Relaxed structures from a DFT study of the aqueous equilibrium [Cd(H2O)7]²⁺ + SO4²⁻ ⇌ [Cd(SO4)(H2O)5] + 2 H2O; ligand, in any protonation state: sulfate

They can include metastable forms and fragments. Learned potentials proposed many of the starting structures.

A dissolved species (1 Cd, 10 H, 9 O and 1 S atoms, singlet), relaxed in B3LYP-D4 in a continuum of water:
21
pbc="F F F"
Cd 0.022 -0.332 0.4
O 0.65 1.791 -0.151
S 0.428 2.358 -1.535
O 0.939 3.733 -1.581
O 1.146 1.491 -2.513
O -1.036 2.323 -1.819
O 1.027 -1.017 -1.605
O -0.754 -2.515 0.768
O -0.74 0.379 2.503
O 2.012 -0.877 1.523
O -2.049 0.191 -0.575
H 1.112 -0.145 -2.082
H 0.423 -1.555 -2.14
H -1.541 -2.523 1.338
H -0.099 -3.057 1.237
H -1.622 0.782 2.443
H -0.843 -0.361 3.123
H 2.314 -0.154 2.097
H 2.742 -1.025 0.9
H -2.325 -0.482 -1.216
H -1.806 0.995 -1.114

A dissolved species (1 Cd, 8 H, 8 O and 1 S atoms, singlet), relaxed in B3LYP-D4 in a continuum of water:
18
pbc="F F F"
Cd -0.679 -0.03 -0.232
O 1.167 1.018 -1.002
S 2.425 1.075 -0.158
O 3.46 1.808 -0.892
O 2.087 1.759 1.122
O 2.854 -0.325 0.121
O -1.7 0.321 -2.245
O -2.676 -0.924 0.468
O 0.668 -1.851 0.163
O -0.502 1.336 1.602
H 0.47 1.564 1.581
H -2.628 -1.298 1.364
H -1.068 0.377 -2.982
H 1.568 -1.42 0.208
H -0.653 0.868 2.438
H 0.514 -2.247 1.036
H -2.328 -0.378 -2.495
H -2.978 -1.654 -0.098

A dissolved species (1 Cd, 10 H, 9 O and 1 S atoms, singlet), relaxed in B3LYP-D4 in a continuum of water:
21
pbc="F F F"
Cd -0.069 -0.331 0.44
O 0.202 1.866 -0.117
S 0.183 2.325 -1.558
O 0.41 3.774 -1.605
O 1.254 1.593 -2.292
O -1.145 1.974 -2.138
O 1.471 -0.859 -1.258
O -0.222 -2.62 0.916
O -1.568 0.046 2.202
O -1.85 -0.379 -1.082
O 1.613 -0.143 2.072
H 2.357 -1.007 -0.891
H 1.517 0.018 -1.732
H -1.008 -2.821 1.451
H -0.318 -3.16 0.114
H -1.262 0.752 2.795
H -2.43 0.351 1.874
H -1.746 -1.094 -1.73
H -1.699 0.469 -1.587
H 2.422 0.254 1.707
H 1.89 -1.007 2.417

A dissolved species (1 Cd, 10 H, 9 O and 1 S atoms, singlet), relaxed in B3LYP-D4 in a continuum of water:
21
pbc="F F F"
Cd 0.04 -0.287 0.434
O 0.108 1.9 -0.214
S -0.051 2.305 -1.662
O 0.073 3.763 -1.771
O 1.007 1.617 -2.456
O -1.393 1.848 -2.125
O 1.51 -0.754 -1.337
O 0 -2.581 0.936
O -1.348 0.082 2.29
O -1.827 -0.518 -0.97
O 1.822 0.011 1.935
H 2.43 -0.822 -1.037
H 1.45 0.102 -1.847
H -0.723 -2.81 1.543
H -0.157 -3.122 0.144
H -1.291 1.004 2.592
H -2.282 -0.047 2.059
H -1.709 -1.24 -1.607
H -1.78 0.324 -1.504
H 1.563 -0.183 2.85
H 2.558 -0.595 1.749

A dissolved species with 12 outer waters (1 Cd, 34 H, 21 O and 1 S atoms, singlet), relaxed in B3LYP-D4 in a continuum of water:
57
pbc="F F F"
Cd -0.332 -0.648 0.48
O 0.011 1.671 0.216
S 0.356 2.327 -1.094
O 0.46 3.771 -0.916
O 1.656 1.751 -1.564
O -0.714 1.976 -2.076
O 1.527 -0.919 -0.996
O -0.356 -2.993 0.522
O -2.098 -0.321 1.901
O -1.713 -0.542 -1.405
O 1.133 -0.792 2.297
H 2.216 -1.396 -0.497
H 1.84 -0.007 -1.195
H -1.04 -3.201 1.208
H -0.68 -3.38 -0.334
H -1.857 0.233 2.694
H -2.837 0.157 1.432
H -1.255 -1.104 -2.071
H -1.541 0.373 -1.722
H 1.608 0.075 2.318
H 1.787 -1.463 2.002
O 3.88 2.128 0.09
H 3.153 2.007 -0.562
H 4.482 1.385 -0.066
O 0.948 2.157 4.595
H 1.441 2.063 3.746
H 1.425 1.597 5.226
O 0.049 -1.836 -3.167
H 0.707 -1.599 -2.478
H 0 -1.034 -3.746
O -2.332 -3.037 2.393
H -2.062 -3.236 3.302
H -2.355 -2.052 2.339
O -1.192 -3.939 -1.878
H -0.797 -3.273 -2.484
H -0.793 -4.786 -2.13
O -0.083 0.582 -4.462
H 0.857 0.86 -4.546
H -0.383 1.086 -3.675
O 2.397 -2.824 0.912
H 2.929 -3.589 1.176
H 1.478 -3.154 0.789
O -4.076 0.902 0.572
H -3.78 1.575 -0.094
H -4.685 1.375 1.158
O 2.009 1.779 2.11
H 1.261 1.871 1.476
H 2.809 1.905 1.55
O -1.554 1.157 4.076
H -0.639 1.487 4.269
H -1.82 0.672 4.872
O -3.261 2.75 -1.279
H -2.366 2.517 -1.618
H -3.834 2.75 -2.061
O 2.518 1.582 -4.183
H 3.227 0.921 -4.186
H 2.273 1.685 -3.235

A dissolved species with 12 outer waters (1 Cd, 36 H, 22 O and 1 S atoms, singlet), relaxed in B3LYP-D4 in a continuum of water:
60
pbc="F F F"
Cd -0.328 -0.381 -0.495
O -0.94 1.962 -0.527
S -0.243 3.029 -1.315
O -0.816 4.342 -0.957
O 1.21 2.982 -0.957
O -0.406 2.747 -2.759
O 1.578 -1.105 -1.722
O 0.838 -2.212 0.887
O -1.887 -0.286 1.253
O -1.188 0.086 -2.657
O 1.35 0.851 0.747
H 2.359 -1.102 -1.13
H 1.846 -0.63 -2.552
H 0.498 -2.471 1.781
H 0.725 -3.004 0.339
H -1.408 0.148 2.005
H -2.108 -1.206 1.527
H -0.814 -0.466 -3.387
H -0.933 1.015 -2.857
H 1.459 1.666 0.198
H 2.201 0.365 0.725
O -1.627 -2.332 -0.968
H -1.024 -2.929 -1.464
H -1.832 -2.764 -0.112
O -2.31 -2.975 1.673
H -1.612 -3.119 2.357
H -3.131 -3.34 2.033
O -0.264 1.02 2.975
H 0.418 1.037 2.264
H -0.536 1.962 3.124
O -0.147 -2.972 3.313
H 0.274 -3.736 3.734
H -0.097 -2.223 3.969
O -3.556 1.751 0.187
H -3.321 0.985 0.746
H -2.7 1.897 -0.276
O 2.82 2.596 -3.127
H 3.732 2.65 -2.805
H 2.255 2.747 -2.328
O 3.264 -1.11 0.487
H 2.536 -1.689 0.819
H 4.096 -1.469 0.83
O -2.598 4.246 1.195
H -1.965 4.331 0.445
H -3.08 3.415 0.992
O -1.009 3.614 3.315
H -1.518 3.783 4.122
H -1.615 3.865 2.567
O -0.027 -1.436 -4.645
H 0.802 -0.92 -4.571
H 0.129 -2.234 -4.099
O -0.073 -0.824 4.934
H -0.083 -0.091 4.265
H 0.762 -0.72 5.416
O 2.279 0.109 -4.033
H 2.482 1.041 -3.749
H 3.112 -0.243 -4.381
O 0.356 -3.373 -2.576
H 0.859 -4.201 -2.564
H 0.958 -2.677 -2.214
